Relaxed structures from a DFT study of the aqueous equilibrium [Co(H2O)6]²⁺ + N2H4 ⇌ [Co(N2H4)(H2O)5]²⁺ + H2O; ligand, in any protonation state: hydrazine

They can include metastable forms and fragments. Learned potentials proposed many of the starting structures.

A dissolved species (1 Co, 14 H, 2 N and 5 O atoms, charge +2, quartet), relaxed in B3LYP-D4 in a continuum of water:
22
pbc="F F F"
Co -0.262 0.317 0.19
N 1.729 -1.705 -0.774
N 0.635 -0.932 -1.307
H 1.327 -2.46 -0.213
H 2.251 -2.15 -1.535
H 1.027 -0.291 -2.003
H -0.031 -1.526 -1.814
O -2.184 0.266 -0.714
O -1.088 1.601 1.691
O 0.238 2.083 -0.904
O 1.702 0.288 1.032
O -0.829 -1.269 1.498
H 2.098 -0.466 0.513
H -2.251 0.67 -1.594
H -2.896 0.666 -0.189
H -0.942 2.55 1.55
H -0.79 1.425 2.599
H -0.484 2.498 -1.402
H 0.996 2.058 -1.51
H 1.759 0.032 1.966
H -0.268 -2.06 1.528
H -1.737 -1.596 1.391

A dissolved species (1 Co, 14 H, 2 N and 5 O atoms, charge +2, quartet), relaxed in B3LYP-D4 in a continuum of water:
22
pbc="F F F"
Co -0.113 0.291 -0.387
N 1.142 -0.542 1.145
N 0.357 -1.35 2.044
H 1.723 0.133 1.654
H 1.791 -1.169 0.66
H -0.875 -1.81 0.743
H 0.969 -1.866 2.683
O 0.984 -0.574 -2.011
O -1.447 1.014 -1.875
O -1.288 1.323 1.064
O 1.201 1.948 -0.6
O -1.313 -1.453 -0.076
H 1.127 2.441 -1.434
H 0.631 -1.41 -2.356
H -2.369 0.717 -1.8
H -1.243 -2.144 -0.753
H -0.855 1.572 1.897
H 1.158 2.618 0.101
H -2.115 0.886 1.322
H 1.927 -0.742 -1.846
H -1.189 0.83 -2.793
H -0.203 -0.715 2.617

A dissolved species (1 Co, 14 H, 2 N and 5 O atoms, charge +2, quartet), relaxed in B3LYP-D4 in a continuum of water:
22
pbc="F F F"
Co -0.091 0.24 -0.361
N 1.12 -0.61 1.193
N 0.294 -1.395 2.072
H 1.697 0.061 1.714
H 1.773 -1.25 0.732
H -0.9 -1.857 0.732
H 0.873 -1.903 2.747
O 1.035 -0.598 -1.975
O -1.398 1.013 -1.845
O -1.262 1.159 1.177
O 1.225 1.904 -0.532
O -1.309 -1.496 -0.1
H 1.132 2.43 -1.343
H 0.71 -1.448 -2.314
H -2.308 0.676 -1.824
H -1.22 -2.187 -0.776
H -2.208 1.268 0.99
H 1.199 2.545 0.197
H -0.955 2.03 1.476
H 1.981 -0.732 -1.804
H -1.098 0.896 -2.761
H -0.29 -0.745 2.603

A dissolved species (1 Co, 14 H, 2 N and 5 O atoms, charge +2, quartet), relaxed in B3LYP-D4 in a continuum of water:
22
pbc="F F F"
Co -0.382 0.151 0.171
N 1.177 -1.311 -0.041
N 2.044 -0.987 -1.145
H 0.705 -2.19 -0.273
H 1.713 -1.492 0.815
H 2.683 -1.766 -1.334
H 2.622 -0.193 -0.859
O -0.575 0.013 2.288
O -1.931 -1.26 -0.144
O 1.079 1.672 0.457
O -0.177 0.278 -1.962
O -1.947 1.619 0.321
H -0.185 -0.772 2.706
H -1.485 0.061 2.626
H -1.723 -2.088 -0.605
H -2.472 -1.508 0.622
H 0.805 2.446 0.975
H 1.494 2.027 -0.346
H 0.714 -0.156 -2.067
H -0.089 1.173 -2.325
H -2.415 1.792 -0.512
H -1.656 2.491 0.634

A dissolved species (1 Co, 14 H, 2 N and 5 O atoms, charge +2, quartet), relaxed in B3LYP-D4 in a continuum of water:
22
pbc="F F F"
Co -0.113 0.292 -0.386
N 1.152 -0.539 1.138
N 0.376 -1.352 2.04
H 1.732 0.14 1.644
H 1.802 -1.162 0.649
H -0.862 -1.814 0.745
H 0.994 -1.867 2.675
O 0.971 -0.571 -2.02
O -1.457 1.011 -1.869
O -1.28 1.333 1.063
O 1.21 1.943 -0.605
O -1.308 -1.454 -0.068
H 1.118 2.444 -1.432
H 0.608 -1.4 -2.371
H -2.389 0.766 -1.746
H -1.247 -2.142 -0.749
H -0.855 1.564 1.905
H 1.184 2.606 0.104
H -2.122 0.914 1.304
H 1.912 -0.749 -1.858
H -1.241 0.759 -2.781
H -0.185 -0.721 2.617

A dissolved species with 12 outer waters (1 Co, 38 H, 2 N and 17 O atoms, charge +2, quartet), relaxed in B3LYP-D4 in a continuum of water:
58
pbc="F F F"
Co 0.199 -0.483 -0.07
N 1.578 -1.014 1.5
N 1.036 -1.875 2.514
H 1.934 -0.147 1.919
H 2.376 -1.496 1.078
H -0.289 -3.154 0.038
H 1.626 -1.855 3.35
O 1.607 -1.046 -1.558
O -1.31 0.287 -1.439
O -1.223 -0.218 1.464
O 1.041 1.518 0.004
O -0.723 -2.418 -0.466
H 0.355 2.178 -0.26
H 1.16 -1.505 -2.309
H -2.153 -0.17 -1.219
H -0.585 -2.615 -1.419
H -1.2 0.59 2.049
H 1.332 1.768 0.921
H -2.142 -0.361 1.177
H 2.133 -0.292 -1.916
H -1.17 0.171 -2.416
H 0.119 -1.5 2.771
O -2.249 3.827 1.497
H -1.885 3.57 0.616
H -1.949 4.737 1.64
O 2.7 1.359 -2.147
H 2.23 1.597 -1.31
H 3.625 1.624 -2.035
O 1.636 1.891 2.594
H 0.691 1.982 2.881
H 2.085 2.696 2.894
O 0.711 -4.121 1.043
H 0.827 -3.398 1.738
H 0.385 -4.908 1.504
O -0.863 -0.001 -4.085
H -0.106 0.616 -4.287
H -1.584 0.243 -4.683
O -1.134 2.932 -0.85
H -1.1 3.488 -1.643
H -1.382 2.025 -1.157
O -0.064 -2.427 -3.183
H -0.427 -1.657 -3.683
H 0.176 -3.1 -3.837
O 1.203 1.692 -4.437
H 1.789 1.613 -3.647
H 1.77 1.489 -5.196
O -3.231 -1.285 -0.249
H -2.532 -1.973 -0.304
H -4.059 -1.71 -0.518
O -1.031 1.931 3.024
H -1.453 1.856 3.913
H -1.482 2.676 2.551
O -2.201 1.71 5.51
H -2.869 1.006 5.544
H -1.569 1.478 6.209
O 2.909 -3.434 -0.615
H 2.194 -3.79 -0.048
H 2.539 -2.597 -0.96
